Relaxed surfaces of TmSm3O6 (Ia-3)

Miller indices refer to the conventional cell with roughly a = 10.8 Å. A slab's termination, or an adsorbate's site, needn't be the most stable one. Unless it was free, the lattice is the bulk crystal's, which may come from another functional.

A (111) slab (96 O, 48 Sm and 16 Tm atoms), relaxed in r2SCAN:
160
Lattice="15.2594 0 0 7.6297 13.215 0 0 0 26.9079" pbc="T T F"
O 15.234 2.05 7.794
O 9.417 12.212 7.794
O 21.127 12.168 7.794
O 3.879 2.025 8.093
O 11.566 2.347 8.093
O 7.443 8.843 8.093
O 7.424 2.172 8.272
O 9.667 5.344 8.272
O 13.1 5.31 8.318
O 5.799 5.7 8.272
O 19.37 8.69 8.318
O 13.308 12.43 8.318
Tm 0 0 8.585
Sm 9.525 3.058 8.595
Sm 5.515 3.437 8.595
Sm 7.848 6.72 8.595
Sm 11.804 0.152 8.654
Sm 1.859 2.917 8.654
Sm 9.226 10.146 8.654
Tm 7.541 0.08 8.942
Sm 13.566 3.147 8.857
Tm 11.42 6.49 8.942
Tm 3.929 6.645 8.942
Sm 21.01 10.175 8.857
Sm 11.202 13.108 8.857
Sm 14.917 6.402 9.09
Sm 17.516 9.718 9.09
Sm 13.345 10.31 9.09
O 17.003 7.431 9.246
O 13.194 7.99 9.246
O 15.582 11.009 9.246
O 9.614 0.742 9.47
O 3.465 4.518 9.47
O 9.81 7.955 9.47
O 15.581 4.316 9.705
O 11.206 10.779 9.705
O 18.991 11.336 9.705
O 13.49 0.927 9.853
O 1.688 1.069 9.853
O 7.711 11.219 9.853
O 5.922 3.344 10.827
O 9.402 3.457 10.827
O 7.565 6.414 10.827
O 7.301 0.074 11.066
O 11.545 6.286 11.066
O 4.043 6.855 11.066
O 13.237 3.603 11.242
O 20.78 9.662 11.242
O 11.761 13.165 11.242
O 14.955 6.589 11.331
O 17.335 9.657 11.331
O 13.488 10.184 11.331
Sm 9.304 1.238 11.69
Sm 4.05 4.538 11.69
Sm 9.535 7.438 11.69
Sm 17.126 7.369 11.702
Sm 13.078 7.914 11.702
Sm 15.574 11.147 11.702
Tm 15.226 4.347 11.891
Tm 7.63 4.405 11.889
Tm 19.141 11.012 11.891
Tm 11.411 11.071 11.891
Sm 2.151 0.937 12.078
Sm 5.68 1.397 12.102
Sm 13.373 1.395 12.078
Sm 11.21 4.22 12.102
Sm 5.999 7.598 12.102
Sm 7.365 10.884 12.078
O 15.504 2.219 12.435
O 9.429 11.894 12.435
O 20.845 12.318 12.435
O 17.252 5.203 12.556
O 11.139 8.888 12.556
O 17.387 12.339 12.556
O 11.202 1.961 12.764
O 3.727 2.533 12.764
O 7.96 8.721 12.764
O 7.694 2.418 12.957
O 5.876 5.343 12.957
O 9.318 5.455 12.957
O 13.571 7.76 13.951
O 17.013 7.872 13.951
O 15.195 10.797 13.951
O 14.929 4.494 14.144
O 19.163 10.682 14.144
O 11.687 11.254 14.144
O 5.502 0.876 14.352
O 11.75 4.327 14.352
O 5.637 8.012 14.352
O 2.044 0.897 14.473
O 13.46 1.321 14.473
O 7.385 10.996 14.473
Sm 15.524 2.331 14.83
Sm 16.89 5.617 14.806
Sm 11.679 8.995 14.806
Sm 9.517 11.82 14.83
Sm 17.21 11.819 14.806
Sm 20.738 12.278 14.83
Tm 11.478 2.144 15.017
Tm 3.748 2.203 15.017
Tm 15.259 8.81 15.019
Tm 7.663 8.868 15.017
Sm 7.315 2.068 15.206
Sm 9.811 5.301 15.206
Sm 5.763 5.846 15.206
Sm 13.354 5.777 15.218
Sm 18.839 8.677 15.218
Sm 13.585 11.977 15.218
O 9.401 3.031 15.576
O 5.554 3.558 15.576
O 7.934 6.626 15.576
O 11.128 0.05 15.666
O 2.109 3.553 15.666
O 9.652 9.612 15.666
O 18.846 6.36 15.842
O 11.344 6.929 15.842
O 15.588 13.141 15.842
O 15.324 6.801 16.081
O 13.487 9.758 16.081
O 16.967 9.871 16.081
O 15.178 1.996 17.054
O 21.201 12.146 17.054
O 9.399 12.288 17.054
O 3.898 1.879 17.203
O 11.683 2.436 17.203
O 7.308 8.9 17.203
O 13.079 5.26 17.438
O 19.424 8.697 17.438
O 13.275 12.473 17.438
O 7.307 2.206 17.662
O 9.696 5.225 17.662
O 5.886 5.784 17.662
Sm 9.544 2.905 17.818
Sm 5.373 3.497 17.818
Sm 7.972 6.813 17.818
Tm 18.96 6.57 17.966
Tm 11.469 6.725 17.966
Tm 15.349 13.135 17.966
Sm 11.687 0.107 18.051
Sm 1.879 3.04 18.051
Sm 9.323 10.068 18.051
Tm 0 0 18.323
Sm 13.663 3.069 18.254
Sm 15.041 6.495 18.313
Sm 17.374 9.778 18.313
Sm 13.364 10.157 18.313
Sm 21.03 10.298 18.254
Sm 11.085 13.063 18.254
O 9.581 0.785 18.59
O 3.519 4.525 18.59
O 17.091 7.515 18.636
O 9.789 7.905 18.59
O 13.223 7.872 18.636
O 15.465 11.043 18.636
O 15.446 4.372 18.815
O 11.323 10.868 18.815
O 19.01 11.19 18.815
O 1.762 1.047 19.114
O 13.472 1.003 19.114
O 7.655 11.166 19.114

A (110) slab (48 O, 24 Sm and 8 Tm atoms), relaxed in r2SCAN with the first 33 atoms held:
80
Lattice="9.3444 0 0 -3.1148 8.81 0 0 0 29.3834" pbc="T T F"
O -0.506 2.399 11.788
Tm 4.672 0 11.861
Tm -1.557 4.405 11.861
O 6.735 6.411 11.935
Sm 1.766 2.055 12.116
O 4.137 2.189 12.104
O 6.914 0.098 12.178
Sm -1.349 7.562 13.514
O 6.735 3.338 13.562
O -0.506 5.344 13.635
O 4.137 5.724 13.659
Sm 7.995 1.396 13.769
Sm 1.766 5.801 13.769
O 2.093 3.507 13.902
O 0.902 8.011 13.878
O 0.902 0.855 13.975
Sm 4.464 3.451 14.024
Sm 7.579 4.552 15.421
O 6.914 6.833 15.433
O 4.017 8.754 15.36
O 3.799 1.88 15.603
Tm 1.557 2.203 15.676
O -0.685 2.525 15.749
Tm 4.672 6.608 15.676
O 2.43 6.382 15.919
Sm 1.766 8.663 15.931
O 5.327 4.461 15.992
Sm 7.995 0.954 17.328
O 2.212 3.55 17.377
O 1.022 0.898 17.45
O -0.902 5.204 17.474
Sm 4.464 3.009 17.583
Sm -1.766 7.414 17.583
O 0.904 4.287 7.787
Sm 4.389 0.231 7.934
O 3.837 2.404 7.876
O 6.707 6.034 8.035
O 2.585 7.12 8.066
Tm 1.59 2.301 8.238
Sm -1.269 4.233 8.329
Tm 4.7 6.642 8.295
O 2.298 0.092 8.421
O -0.566 1.992 8.423
Sm 1.763 5.467 9.523
O 4.123 5.355 9.828
Sm -1.751 7.399 9.844
O 5.341 7.952 9.77
O 5.292 0.803 9.851
Sm 4.493 3.052 9.952
O 2.12 3.171 10.105
O 6.753 3.463 10.119
O -0.504 5.451 10.094
Sm 7.604 1.283 10.188
O -0.69 8.7 11.523
O 2.081 6.632 11.599
Sm 4.457 6.776 11.67
O 5.181 7.461 17.722
O 0.498 7.86 17.698
O 5.719 1.077 17.772
Sm 1.338 5.664 17.803
O 8.347 2.25 19.214
Sm 1.389 2.351 19.235
O 5.595 4.277 19.211
Tm -1.547 4.411 19.532
O 2.563 6.798 19.454
Tm 4.654 0.049 19.562
O 3.633 2.027 19.562
Sm 4.849 6.467 19.849
O -2.07 6.616 19.758
O 0.696 4.521 19.865
O 5.863 1.025 21.009
Sm 5.003 3.17 21.082
O 1.032 1.216 21.177
O 0.48 7.712 21.196
Sm 8.003 1.433 21.279
Sm 1.729 5.851 21.26
O 5.335 7.96 21.426
O 7.213 3.605 21.485
O 3.776 5.05 21.451
Sm -1.75 7.939 21.514

A (111) slab (144 O, 72 Sm and 24 Tm atoms), relaxed in r2SCAN with the first 80 atoms held:
240
Lattice="15.2594 0 0 7.6297 13.215 0 0 0 33.1376" pbc="T T F"
O 13.559 7.743 13.96
O 17.033 7.871 13.96
O 15.186 10.816 13.96
O 14.943 4.503 14.139
O 19.148 10.69 14.139
O 11.687 11.238 14.139
O 5.515 0.855 14.356
O 11.761 4.349 14.356
O 5.613 8.011 14.356
O 2.041 0.898 14.476
O 13.462 1.319 14.476
O 7.387 10.999 14.476
Sm 15.514 2.35 14.803
Sm 16.912 5.654 14.803
Sm 11.7 8.957 14.803
Sm 9.537 11.819 14.803
Sm 17.167 11.819 14.803
Sm 20.727 12.261 14.803
Tm 3.815 2.203 15.011
Tm 11.445 2.203 15.011
Tm 7.63 8.81 15.011
Tm 15.259 8.81 15.011
Sm 7.375 2.055 15.22
Sm 9.792 5.359 15.22
Sm 5.722 5.801 15.22
Sm 13.352 5.801 15.22
Sm 18.819 8.663 15.22
Sm 13.607 11.967 15.22
O 9.428 3.086 15.547
O 5.589 3.507 15.547
O 7.873 6.621 15.547
O 11.128 0.056 15.666
O 2.114 3.55 15.666
O 9.647 9.609 15.666
O 18.831 6.382 15.884
O 11.371 6.93 15.884
O 15.576 13.117 15.884
O 15.333 6.804 16.063
O 13.485 9.749 16.063
O 16.96 9.877 16.063
O 15.186 2.006 17.074
O 21.189 12.148 17.074
O 9.404 12.276 17.074
O 3.888 1.88 17.253
O 11.687 2.428 17.253
O 7.313 8.908 17.253
O 13.145 5.26 17.471
O 19.391 8.754 17.471
O 13.242 12.416 17.471
O 7.387 2.189 17.591
O 9.671 5.303 17.591
O 5.832 5.724 17.591
Sm 11.7 0.147 17.918
Sm 1.907 3.009 17.918
Sm 9.537 3.009 17.918
Sm 5.467 3.451 17.918
Sm 7.885 6.755 17.918
Sm 9.282 10.059 17.918
Tm 0 0 18.126
Tm 7.63 0 18.126
Tm 3.815 6.608 18.126
Tm 11.445 6.608 18.126
Sm 13.607 3.157 18.334
Sm 15.004 6.46 18.334
Sm 17.422 9.764 18.334
Sm 13.352 10.206 18.334
Sm 20.982 10.206 18.334
Sm 11.19 13.068 18.334
O 17.057 7.492 18.661
O 13.219 7.912 18.661
O 15.502 11.026 18.661
O 9.647 0.799 18.781
O 3.499 4.461 18.781
O 9.744 7.955 18.781
O 15.576 4.307 18.999
O 11.202 10.788 18.999
O 19.001 11.335 18.999
O 13.485 0.939 19.178
O 1.701 1.067 19.178
O 7.703 11.209 19.178
O 15.231 2.046 7.8
O 9.416 12.216 7.8
O 21.131 12.167 7.8
O 3.877 2.022 8.092
O 11.57 2.347 8.092
O 7.442 8.846 8.092
O 7.426 2.173 8.261
O 9.665 5.344 8.261
O 13.103 5.309 8.313
O 5.798 5.698 8.261
O 19.37 8.692 8.313
O 13.306 12.428 8.313
Tm 0 0 8.595
Sm 9.527 3.06 8.589
Sm 5.516 3.435 8.589
Sm 7.846 6.72 8.589
Sm 11.804 0.152 8.654
Sm 1.859 2.916 8.654
Sm 9.226 10.147 8.654
Tm 7.541 0.082 8.931
Sm 13.565 3.148 8.862
Tm 11.418 6.489 8.931
Tm 3.931 6.644 8.931
Sm 21.01 10.174 8.862
Sm 11.203 13.108 8.862
Sm 14.918 6.401 9.085
Sm 17.516 9.719 9.085
Sm 13.344 10.31 9.085
O 17.003 7.432 9.243
O 13.194 7.989 9.243
O 15.581 11.009 9.243
O 9.613 0.74 9.457
O 3.464 4.52 9.457
O 9.812 7.955 9.457
O 15.582 4.318 9.704
O 11.208 10.777 9.704
O 18.988 11.335 9.704
O 13.485 0.927 9.862
O 1.69 1.073 9.862
O 7.714 11.215 9.862
O 5.92 3.338 10.818
O 9.409 3.458 10.818
O 7.56 6.419 10.818
O 7.302 0.074 11.055
O 11.545 6.287 11.055
O 4.042 6.854 11.055
O 13.238 3.606 11.247
O 20.777 9.661 11.247
O 11.764 13.163 11.247
O 14.959 6.593 11.329
O 17.33 9.658 11.329
O 13.49 10.179 11.329
Sm 9.306 1.242 11.681
Sm 4.052 4.535 11.681
Sm 9.531 7.439 11.681
Sm 17.132 7.369 11.692
Sm 13.075 7.909 11.692
Sm 15.571 11.152 11.692
Tm 7.63 4.405 11.893
Tm 15.227 4.357 11.891
Tm 19.132 11.009 11.891
Tm 11.419 11.065 11.891
Sm 2.16 0.938 12.084
Sm 5.694 1.396 12.107
Sm 13.366 1.402 12.084
Sm 11.203 4.234 12.107
Sm 5.991 7.586 12.107
Sm 7.362 10.875 12.084
O 15.506 2.223 12.437
O 9.432 11.891 12.437
O 20.841 12.317 12.437
O 17.258 5.21 12.549
O 11.143 8.88 12.549
O 17.378 12.341 12.549
O 11.197 1.971 12.779
O 3.738 2.532 12.779
O 7.954 8.712 12.779
O 7.705 2.407 12.933
O 5.862 5.339 12.933
O 9.322 5.469 12.933
O 5.937 3.341 20.204
O 9.397 3.471 20.204
O 7.555 6.403 20.204
O 7.306 0.098 20.359
O 11.522 6.278 20.359
O 4.062 6.839 20.359
O 13.261 3.6 20.588
O 20.77 9.685 20.588
O 11.747 13.145 20.588
O 15.013 6.587 20.7
O 17.307 9.708 20.7
O 13.458 10.135 20.7
Sm 9.268 1.225 21.03
Sm 4.056 4.576 21.03
Sm 9.565 7.414 21.03
Sm 17.152 7.408 21.053
Sm 13.099 7.872 21.053
Sm 15.527 11.15 21.053
Tm 7.63 4.405 21.245
Tm 15.292 4.453 21.246
Tm 11.47 10.96 21.246
Tm 19.016 11.016 21.246
Sm 2.184 0.901 21.445
Sm 13.387 1.441 21.445
Sm 7.318 10.873 21.445
Sm 5.729 1.371 21.456
Sm 11.208 4.276 21.456
Sm 5.953 7.568 21.456
O 15.56 2.217 21.808
O 9.399 11.846 21.808
O 20.819 12.367 21.808
O 17.281 5.204 21.89
O 11.125 8.862 21.89
O 17.372 12.364 21.89
O 11.217 1.956 22.083
O 3.715 2.523 22.083
O 7.957 8.736 22.083
O 7.699 2.391 22.32
O 5.851 5.352 22.32
O 9.339 5.472 22.32
O 13.569 7.737 23.276
O 17.033 7.883 23.276
O 15.175 10.81 23.276
O 14.937 4.492 23.433
O 19.16 10.69 23.433
O 11.681 11.248 23.433
O 5.448 0.855 23.68
O 11.796 4.29 23.68
O 5.646 8.07 23.68
O 2.065 0.821 23.894
O 13.516 1.378 23.894
O 7.308 11.016 23.894
Sm 15.601 2.409 24.052
Sm 9.545 11.715 24.052
Sm 20.632 12.306 24.052
Tm 11.329 2.166 24.206
Tm 3.842 2.321 24.206
Tm 7.719 8.728 24.206
Sm 16.954 5.662 24.275
Sm 11.686 8.917 24.275
Sm 17.138 11.851 24.275
Sm 7.413 2.09 24.549
Sm 9.743 5.375 24.549
Sm 5.733 5.75 24.549
Sm 13.4 5.894 24.484
Sm 18.715 8.658 24.484
Tm 15.259 8.81 24.542
Sm 13.663 11.879 24.484
O 11.149 0.118 24.825
O 2.157 3.501 24.825
O 9.583 9.597 24.825
O 9.461 3.112 24.876
O 5.594 3.466 24.876
O 7.834 6.637 24.876
O 18.949 6.463 25.045
O 11.382 6.788 25.045
O 15.447 13.179 25.045
O 15.288 6.764 25.337
O 13.473 9.809 25.337
O 17.018 9.858 25.337
